Relaxed structures from a DFT study of Sb on W's site at the 1/2⟨111⟩ screw dislocation in W (Im-3m)

They can include metastable forms and reference structures, such as a clean host or a free molecule. Learned potentials proposed many of the starting structures, and made any amorphous part.

The defect in the dipole's cell (SbW692), relaxed in PBEsol with the first 510 atoms held:
693
Lattice="27.0911 -24.573 1.3645 27.0911 24.573 -1.3645 0 0 8.1959" pbc="T T T"
W 27.739 21.22 -1.048
W 14.846 12.286 -0.56
W 38.057 12.286 -0.622
W 18.725 10.058 -0.394
W 34.188 10.056 -0.444
W 18.725 14.513 -0.394
W 34.188 14.516 -0.444
W 18.73 5.598 -0.292
W 22.596 7.825 -0.271
W 30.321 7.82 -0.297
W 26.46 10.053 -0.285
W 22.595 12.285 -0.315
W 30.324 12.285 -0.341
W 26.46 14.517 -0.285
W 22.596 16.746 -0.27
W 30.321 16.75 -0.297
W 30.312 3.35 -0.165
W 26.457 5.587 -0.202
W 26.457 18.983 -0.201
W 30.312 21.222 -0.164
W 18.73 1.13 -0.056
W 9.648 3.382 -0.082
W 22.593 3.359 -0.137
W 26.447 1.117 -0.048
W 26.448 23.455 -0.047
W 9.663 7.834 0.073
W 18.719 -3.354 0.215
W 14.889 -1.138 0.218
W 13.558 5.616 0.33
W 13.552 10.061 0.293
W 4.501 -1.111 0.377
W 36.767 14.515 0.355
W 14.84 -5.6 0.491
W 8.349 1.134 0.536
W 17.436 7.83 0.506
W 32.897 7.823 0.546
W 17.432 12.285 0.46
W 32.9 12.285 0.502
W 32.897 16.749 0.546
W 38.052 -10.062 0.614
W 4.494 3.365 0.618
W 21.306 10.056 0.584
W 29.036 10.053 0.603
W 25.172 12.285 0.616
W 21.306 14.514 0.584
W 29.035 14.518 0.603
W 13.577 1.143 0.677
W 17.444 3.369 0.681
W 21.307 5.595 0.679
W 29.031 5.586 0.688
W 25.172 7.822 0.658
W 25.172 16.748 0.659
W 29.031 18.985 0.689
W 10.966 -7.831 0.756
W 10.956 -3.378 0.835
W 25.167 3.355 0.781
W 25.166 21.217 0.783
W 21.302 1.125 0.865
W 29.02 1.113 0.852
W 8.365 5.604 0.854
W 7.092 -5.594 1.009
W 29.011 -3.359 1.044
W 17.446 -1.116 1.026
W 25.157 -1.118 0.955
W 25.147 -18.984 1.107
W 25.147 -5.588 1.108
W 21.292 -3.351 1.072
W 12.257 3.415 1.137
W 12.257 7.837 1.137
W 32.874 -18.973 1.198
W 29.008 -16.746 1.177
W 25.144 -14.517 1.191
W 21.28 -12.286 1.248
W 29.009 -12.286 1.222
W 25.144 -10.054 1.192
W 21.283 -7.821 1.204
W 29.009 -7.825 1.177
W 32.874 -5.599 1.199
W 7.067 -1.116 1.246
W 32.879 -14.514 1.3
W 32.879 -10.059 1.301
W 17.422 -5.593 1.263
W 16.141 10.059 1.327
W 35.477 12.286 1.317
W 16.141 14.512 1.328
W 17.416 -10.056 1.35
W 13.556 -3.378 1.437
W 3.211 1.126 1.408
W 16.149 5.603 1.419
W 35.476 16.746 1.351
W 13.547 -12.287 1.528
W 36.758 -12.287 1.467
W 13.547 -7.831 1.515
W 20.017 7.828 1.501
W 23.884 10.054 1.53
W 31.611 10.053 1.461
W 20.015 12.285 1.454
W 27.748 12.285 1.518
W 23.884 14.516 1.531
W 31.611 14.518 1.461
W 10.935 1.141 1.594
W 7.069 3.37 1.591
W 23.882 5.591 1.617
W 31.605 5.588 1.551
W 27.747 7.82 1.56
W 27.747 16.75 1.561
W 23.882 18.98 1.618
W 31.605 18.983 1.552
W 40.643 -10.062 1.658
W 16.163 1.133 1.737
W 20.019 3.365 1.655
W 27.739 3.351 1.683
W 27.739 21.22 1.684
W 9.673 -5.6 1.781
W 23.876 1.121 1.778
W 27.728 -23.452 1.859
W 20.012 -1.111 1.896
W 27.729 -1.121 1.861
W 10.956 5.617 1.943
W 27.721 -18.98 2.021
W 27.722 -5.591 2.021
W 23.865 -3.352 1.955
W 31.585 -3.365 1.984
W 23.857 -16.751 2.078
W 31.587 -16.744 2.137
W 27.72 -14.516 2.108
W 23.856 -12.286 2.12
W 27.72 -10.055 2.108
W 23.857 -7.821 2.079
W 31.587 -7.828 2.138
W 19.999 -5.588 2.088
W 5.793 -3.355 2.058
W 16.145 -3.365 2.138
W 9.624 -1.138 2.056
W 38.057 12.286 2.11
W 31.589 -12.286 2.185
W 19.993 -10.054 2.177
W 1.929 -1.114 2.218
W 14.85 7.834 2.201
W 14.846 12.286 2.172
W 35.463 -14.513 2.311
W 16.127 -12.286 2.321
W 35.463 -10.06 2.311
W 16.128 -7.826 2.288
W 5.783 1.13 2.329
W 18.725 10.058 2.338
W 34.188 10.056 2.288
W 18.725 14.513 2.338
W 34.188 14.516 2.288
W 14.865 3.382 2.354
W 18.73 5.598 2.44
W 30.321 7.82 2.435
W 26.46 10.053 2.447
W 22.595 12.285 2.417
W 30.324 12.285 2.391
W 26.46 14.517 2.447
W 30.321 16.75 2.435
W 39.348 -12.287 2.501
W 12.256 -10.059 2.502
W 12.257 -5.603 2.502
W 12.258 -1.144 2.499
W 26.457 5.587 2.53
W 22.596 7.825 2.461
W 22.596 16.746 2.462
W 26.457 18.983 2.531
W 9.648 3.382 2.65
W 22.593 3.359 2.595
W 30.312 3.35 2.567
W 30.312 21.222 2.568
W 18.73 1.13 2.676
W 26.447 1.117 2.684
W 26.448 23.455 2.685
W 22.584 -1.114 2.787
W 30.302 -1.126 2.774
W 9.663 7.834 2.805
W 26.437 -21.217 2.856
W 8.368 -3.366 2.867
W 18.719 -3.354 2.947
W 26.438 -3.355 2.857
W 30.297 -18.976 2.959
W 26.432 -16.749 2.979
W 22.568 -14.518 3.035
W 26.432 -12.285 3.023
W 22.568 -10.053 3.035
W 26.432 -7.823 2.98
W 22.573 -5.587 2.95
W 30.297 -5.596 2.959
W 14.889 -1.138 2.95
W 13.552 10.061 3.025
W 34.168 -16.743 3.132
W 30.298 -14.515 3.054
W 18.704 -12.286 3.137
W 30.298 -10.057 3.055
W 18.707 -7.823 3.093
W 34.168 -7.831 3.133
W 4.501 -1.111 3.109
W 13.558 5.616 3.062
W 36.767 14.515 3.087
W 34.172 -12.286 3.178
W 14.84 -5.6 3.223
W 17.436 7.83 3.238
W 17.432 12.285 3.192
W 32.9 12.285 3.234
W 38.052 -14.512 3.345
W 14.837 -10.058 3.283
W 38.052 -10.062 3.346
W 8.349 1.134 3.268
W 32.897 7.823 3.278
W 21.306 10.056 3.316
W 29.036 10.053 3.335
W 25.172 12.285 3.348
W 21.306 14.514 3.316
W 29.035 14.518 3.335
W 32.897 16.749 3.278
W 13.577 1.143 3.409
W 4.494 3.365 3.35
W 17.444 3.369 3.413
W 21.307 5.595 3.411
W 29.031 5.586 3.42
W 25.172 7.822 3.39
W 25.172 16.748 3.391
W 29.031 18.985 3.421
W 10.966 -7.831 3.488
W 25.167 3.355 3.513
W 25.166 21.217 3.515
W 10.956 -3.378 3.567
W 21.302 1.125 3.597
W 29.02 1.113 3.584
W 8.365 5.604 3.586
W 7.092 -5.594 3.741
W 25.157 -1.118 3.687
W 29.011 -21.213 3.774
W 25.147 -18.984 3.839
W 25.147 -5.588 3.84
W 21.292 -3.351 3.804
W 29.011 -3.359 3.776
W 17.446 -1.116 3.758
W 32.874 -18.973 3.93
W 29.008 -16.746 3.909
W 25.144 -14.517 3.923
W 25.144 -10.054 3.924
W 21.283 -7.821 3.936
W 29.009 -7.825 3.909
W 32.874 -5.599 3.931
W 12.257 3.415 3.869
W 12.257 7.837 3.869
W 32.879 -14.514 4.032
W 21.28 -12.286 3.98
W 29.009 -12.286 3.954
W 32.879 -10.059 4.033
W 17.422 -5.593 3.995
W 7.067 -1.116 3.978
W 35.477 12.286 4.049
W 17.416 -10.056 4.082
W 3.211 1.126 4.14
W 16.141 10.059 4.059
W 16.141 14.512 4.06
W 35.476 16.746 4.083
W 36.758 -12.287 4.199
W 13.547 -7.831 4.247
W 13.556 -3.378 4.169
W 16.149 5.603 4.151
W 20.017 7.828 4.233
W 31.611 10.053 4.193
W 20.015 12.285 4.186
W 31.611 14.518 4.193
W 13.547 -12.287 4.26
W 10.935 1.141 4.326
W 7.069 3.37 4.323
W 23.882 5.591 4.349
W 31.605 5.588 4.283
W 27.747 7.82 4.292
W 23.884 10.054 4.262
W 27.748 12.285 4.25
W 23.884 14.516 4.263
W 27.747 16.75 4.293
W 31.605 18.983 4.283
W 40.643 -10.062 4.39
W 20.019 3.365 4.387
W 27.739 3.351 4.415
W 23.882 18.98 4.35
W 27.739 21.22 4.416
W 9.673 -5.6 4.513
W 16.163 1.133 4.469
W 23.876 1.121 4.51
W 27.728 -23.452 4.591
W 20.012 -1.111 4.628
W 27.729 -1.121 4.593
W 23.865 -3.352 4.687
W 31.585 -3.365 4.716
W 10.956 5.617 4.675
W 27.721 -18.98 4.753
W 23.857 -16.751 4.81
W 27.72 -14.516 4.84
W 27.72 -10.055 4.84
W 23.857 -7.821 4.811
W 19.999 -5.588 4.82
W 27.722 -5.591 4.753
W 5.793 -3.355 4.79
W 9.624 -1.138 4.788
W 38.057 12.286 4.842
W 31.587 -16.744 4.869
W 23.856 -12.286 4.852
W 31.589 -12.286 4.917
W 19.993 -10.054 4.909
W 31.587 -7.828 4.87
W 16.145 -3.365 4.87
W 14.85 7.834 4.933
W 14.846 12.286 4.904
W 35.463 -14.513 5.043
W 35.463 -10.06 5.043
W 16.128 -7.827 5.02
W 1.929 -1.114 4.95
W 34.188 10.056 5.02
W 34.188 14.516 5.02
W 16.127 -12.286 5.053
W 5.783 1.13 5.061
W 14.865 3.382 5.086
W 18.725 10.058 5.07
W 22.595 12.285 5.149
W 30.324 12.285 5.123
W 18.725 14.513 5.07
W 39.348 -12.287 5.233
W 12.256 -10.059 5.234
W 12.257 -5.603 5.234
W 12.258 -1.144 5.231
W 18.73 5.598 5.172
W 22.596 7.825 5.193
W 30.321 7.82 5.167
W 26.46 10.053 5.179
W 26.46 14.517 5.179
W 22.596 16.746 5.194
W 30.321 16.75 5.167
W 22.593 3.359 5.327
W 30.312 3.35 5.299
W 26.457 5.587 5.262
W 26.457 18.983 5.263
W 30.312 21.222 5.3
W 18.73 1.13 5.408
W 26.447 1.117 5.416
W 9.648 3.382 5.382
W 26.448 23.455 5.417
W 22.584 -1.114 5.519
W 30.302 -1.126 5.506
W 9.663 7.834 5.537
W 26.437 -21.217 5.588
W 8.368 -3.366 5.599
W 26.438 -3.355 5.589
W 30.297 -18.976 5.691
W 26.432 -16.749 5.711
W 26.432 -7.823 5.712
W 22.573 -5.587 5.682
W 30.297 -5.596 5.691
W 18.719 -3.354 5.679
W 14.889 -1.138 5.682
W 22.568 -14.518 5.767
W 30.298 -14.515 5.786
W 26.432 -12.285 5.755
W 22.568 -10.053 5.767
W 30.298 -10.057 5.786
W 18.707 -7.823 5.825
W 4.501 -1.111 5.841
W 13.558 5.616 5.794
W 13.552 10.061 5.757
W 36.767 14.515 5.819
W 34.168 -16.743 5.864
W 18.704 -12.286 5.869
W 34.172 -12.286 5.91
W 34.168 -7.831 5.865
W 17.432 12.285 5.924
W 14.837 -10.058 6.015
W 14.84 -5.6 5.955
W 8.349 1.134 6
W 17.436 7.83 5.97
W 32.897 7.823 6.01
W 21.306 10.056 6.048
W 32.9 12.285 5.966
W 21.306 14.514 6.048
W 32.897 16.749 6.01
W 38.052 -14.512 6.077
W 38.052 -10.062 6.078
W 13.577 1.143 6.141
W 4.494 3.365 6.082
W 17.444 3.369 6.145
W 21.307 5.595 6.143
W 25.172 7.822 6.122
W 29.036 10.053 6.067
W 25.172 12.285 6.08
W 29.035 14.518 6.067
W 25.172 16.748 6.123
W 10.966 -7.831 6.22
W 25.167 3.355 6.245
W 29.031 5.586 6.152
W 29.031 18.985 6.153
W 25.166 21.217 6.247
W 10.956 -3.378 6.299
W 21.302 1.125 6.329
W 29.02 1.113 6.316
W 8.365 5.604 6.318
W 25.157 -1.118 6.419
W 29.011 -21.213 6.506
W 7.092 -5.594 6.473
W 21.292 -3.351 6.536
W 29.011 -3.359 6.508
W 17.446 -1.116 6.49
W 25.147 -18.984 6.571
W 29.008 -16.746 6.641
W 29.009 -7.825 6.641
W 25.147 -5.588 6.572
W 12.257 3.415 6.601
W 12.257 7.837 6.601
W 32.874 -18.973 6.662
W 25.144 -14.517 6.655
W 21.28 -12.286 6.712
W 29.009 -12.286 6.686
W 25.144 -10.054 6.655
W 21.283 -7.821 6.668
W 17.422 -5.593 6.727
W 32.874 -5.599 6.663
W 7.067 -1.116 6.71
W 32.879 -14.514 6.764
W 17.416 -10.056 6.814
W 32.879 -10.059 6.765
W 16.141 10.059 6.791
W 35.477 12.286 6.781
W 16.141 14.512 6.792
W 35.476 16.746 6.815
W 36.758 -12.287 6.931
W 13.556 -3.378 6.901
W 3.211 1.126 6.872
W 16.149 5.603 6.883
W 31.611 10.053 6.925
W 20.015 12.285 6.918
W 31.611 14.518 6.926
W 13.547 -12.287 6.992
W 13.547 -7.831 6.979
W 31.605 5.588 7.015
W 20.017 7.828 6.965
W 27.747 7.82 7.024
W 23.884 10.054 6.994
W 27.748 12.285 6.982
W 23.884 14.516 6.995
W 27.747 16.75 7.025
W 31.605 18.983 7.016
W 40.643 -10.062 7.122
W 10.935 1.141 7.058
W 7.069 3.37 7.055
W 20.019 3.365 7.119
W 27.739 3.351 7.147
W 23.882 5.591 7.081
W 23.882 18.98 7.082
W 9.673 -5.6 7.245
W 16.163 1.133 7.201
W 23.876 1.121 7.242
W 27.728 -23.452 7.323
W 27.729 -1.121 7.325
W 23.865 -3.352 7.419
W 31.585 -3.365 7.448
W 20.012 -1.111 7.36
W 10.956 5.617 7.407
W 27.721 -18.98 7.485
W 23.857 -16.751 7.542
W 23.857 -7.821 7.543
W 27.722 -5.591 7.485
W 5.793 -3.355 7.522
W 9.624 -1.138 7.52
W 31.587 -16.744 7.601
W 27.72 -14.516 7.572
W 23.856 -12.286 7.584
W 31.589 -12.286 7.649
W 19.993 -10.054 7.641
W 27.72 -10.055 7.572
W 31.587 -7.828 7.602
W 19.999 -5.588 7.552
W 16.145 -3.365 7.602
W 1.929 -1.114 7.682
W 14.85 7.834 7.665
W 35.463 -14.513 7.775
W 16.127 -12.286 7.785
W 35.463 -10.06 7.775
W 16.128 -7.827 7.752
W 5.783 1.13 7.793
W 14.865 3.382 7.819
W 39.348 -12.287 7.966
W 12.256 -10.059 7.966
W 12.257 -5.603 7.966
W 12.258 -1.144 7.963
W 30.302 -1.126 8.238
W 26.437 -21.217 8.32
W 8.368 -3.366 8.331
W 26.438 -3.355 8.321
W 22.584 -1.114 8.251
W 30.297 -18.976 8.423
W 26.432 -16.749 8.443
W 26.432 -7.823 8.444
W 22.573 -5.587 8.414
W 30.297 -5.596 8.423
W 22.568 -14.518 8.499
W 30.298 -14.515 8.518
W 26.432 -12.285 8.487
W 22.568 -10.053 8.499
W 30.298 -10.057 8.519
W 34.168 -16.743 8.596
W 18.704 -12.286 8.601
W 34.172 -12.286 8.642
W 18.707 -7.823 8.557
W 34.168 -7.831 8.597
W 14.837 -10.058 8.748
W 38.052 -14.512 8.809
W 29.011 -21.213 9.238
W 44.52 5.606 -0.094
W 40.618 3.403 0.145
W 34.158 -3.371 0.228
W 38.013 -1.15 0.237
W 40.638 7.831 0.164
W 47.11 -3.367 0.274
W 43.232 -1.111 0.311
W 50.969 -1.123 0.408
W 36.761 5.6 0.436
W 36.766 10.058 0.361
W 47.118 1.114 0.522
W 38.043 -5.622 0.574
W 36.699 1.132 0.702
W 32.882 3.353 0.697
W 47.095 5.594 0.724
W 21.308 18.975 0.672
W 41.941 -7.834 0.827
W 43.24 3.39 0.8
W 43.219 7.829 0.934
W 41.954 -3.387 0.959
W 32.872 -1.132 0.966
W 45.821 -5.6 1.059
W 39.347 10.059 1.145
W 21.284 -16.748 1.205
W 49.683 -3.36 1.223
W 39.345 5.603 1.166
W 36.736 -3.385 1.282
W 45.825 -1.132 1.286
W 39.281 1.145 1.283
W 17.416 -14.515 1.354
W 36.753 -7.836 1.436
W 49.682 1.113 1.418
W 35.476 7.827 1.359
W 35.453 3.365 1.515
W 20.017 16.743 1.497
W 41.964 1.168 1.641
W 45.821 3.365 1.584
W 40.645 -5.617 1.682
W 31.591 1.11 1.746
W 44.526 -7.832 1.862
W 40.653 -1.152 1.947
W 35.435 -1.136 1.909
W 41.93 5.612 1.886
W 41.927 10.057 1.926
W 23.869 -21.22 1.953
W 44.529 -3.362 2.011
W 38.056 7.831 2.141
W 19.993 -14.517 2.179
W 35.454 -5.605 2.218
W 48.395 -1.127 2.217
W 38.031 3.381 2.245
W 52.249 1.117 2.319
W 44.55 1.119 2.37
W 48.389 3.35 2.434
W 34.181 5.592 2.385
W 39.347 -7.84 2.498
W 39.345 -3.414 2.491
W 34.154 1.114 2.618
W 44.513 5.594 2.635
W 43.241 -5.606 2.766
W 40.634 3.388 2.858
W 40.636 7.829 2.897
W 22.575 -18.984 2.95
W 34.158 -3.371 2.959
W 47.107 -3.367 3.007
W 38.016 -1.15 2.965
W 43.259 -1.151 3.048
W 18.708 -16.745 3.097
W 50.969 -1.124 3.141
W 36.767 10.057 3.093
W 36.763 5.602 3.168
W 38.043 -5.619 3.304
W 47.103 1.111 3.254
W 36.714 1.135 3.434
W 32.883 3.354 3.429
W 21.307 18.975 3.405
W 43.245 3.374 3.52
W 47.092 5.595 3.457
W 41.941 -7.836 3.559
W 41.951 -3.397 3.681
W 32.873 -1.132 3.699
W 43.22 7.828 3.668
W 45.822 -5.602 3.789
W 21.285 -16.748 3.936
W 39.351 5.594 3.906
W 39.347 10.06 3.877
W 36.734 -3.387 4.013
W 49.683 -3.361 3.954
W 45.831 -1.138 4.012
W 39.323 1.134 3.982
W 17.416 -14.513 4.085
W 49.68 1.113 4.148
W 35.475 7.826 4.092
W 36.753 -7.836 4.168
W 41.997 1.104 4.239
W 35.456 3.362 4.248
W 20.018 16.742 4.229
W 45.826 3.358 4.306
W 40.646 -5.621 4.415
W 31.591 1.11 4.478
W 44.527 -7.832 4.595
W 40.641 -1.196 4.645
W 35.438 -1.136 4.64
W 41.931 5.603 4.611
W 23.868 -21.22 4.686
W 41.928 10.057 4.657
W 44.534 -3.372 4.751
W 19.993 -14.516 4.911
W 35.453 -5.606 4.95
W 38.058 7.829 4.871
W 48.395 -1.128 4.951
W 38.041 3.379 4.967
W 44.559 1.106 5.092
W 52.249 1.117 5.052
W 34.182 5.591 5.116
W 39.346 -7.84 5.23
W 39.335 -3.427 5.222
W 48.39 3.353 5.167
W 34.153 1.115 5.349
W 44.523 5.605 5.367
W 43.239 -5.607 5.499
W 40.656 3.345 5.595
W 40.637 7.831 5.629
W 22.575 -18.984 5.681
W 34.158 -3.372 5.691
W 47.11 -3.366 5.74
W 38.016 -1.153 5.692
W 18.709 -16.743 5.827
W 43.262 -1.17 5.762
W 36.767 10.056 5.825
W 50.968 -1.123 5.872
W 36.763 5.6 5.9
W 38.044 -5.621 6.038
W 47.118 1.111 5.983
W 21.307 18.976 6.137
W 36.708 1.134 6.167
W 32.882 3.354 6.161
W 43.284 3.403 6.229
W 47.096 5.596 6.187
W 41.941 -7.836 6.291
W 41.949 -3.396 6.416
W 32.873 -1.132 6.43
W 43.218 7.828 6.398
W 45.82 -5.599 6.521
W 39.348 5.603 6.624
W 39.347 10.059 6.609
W 21.285 -16.748 6.669
W 36.733 -3.384 6.745
W 49.684 -3.361 6.687
W 45.825 -1.133 6.749
W 39.278 1.138 6.726
W 17.416 -14.514 6.818
W 35.476 7.826 6.824
W 36.753 -7.836 6.9
W 49.677 1.113 6.881
Sb 41.992 1.145 7.038
W 35.455 3.364 6.978
W 45.834 3.368 7.043
W 20.017 16.744 6.961
W 40.646 -5.62 7.148
W 31.59 1.11 7.21
W 44.527 -7.831 7.327
W 41.93 5.604 7.345
W 23.868 -21.221 7.417
W 40.632 -1.196 7.403
W 35.437 -1.138 7.372
W 41.928 10.058 7.389
W 44.535 -3.369 7.489
W 19.994 -14.515 7.643
W 38.058 7.828 7.604
W 35.454 -5.604 7.682
W 48.394 -1.128 7.683
W 38.031 3.378 7.706
W 52.25 1.117 7.783
W 34.181 5.592 7.849
W 44.591 1.137 7.858
W 48.391 3.353 7.9
W 39.346 -7.841 7.961
W 39.34 -3.421 7.953
W 34.153 1.115 8.08
W 43.239 -5.605 8.23
W 22.576 -18.984 8.414
W 18.708 -16.747 8.56
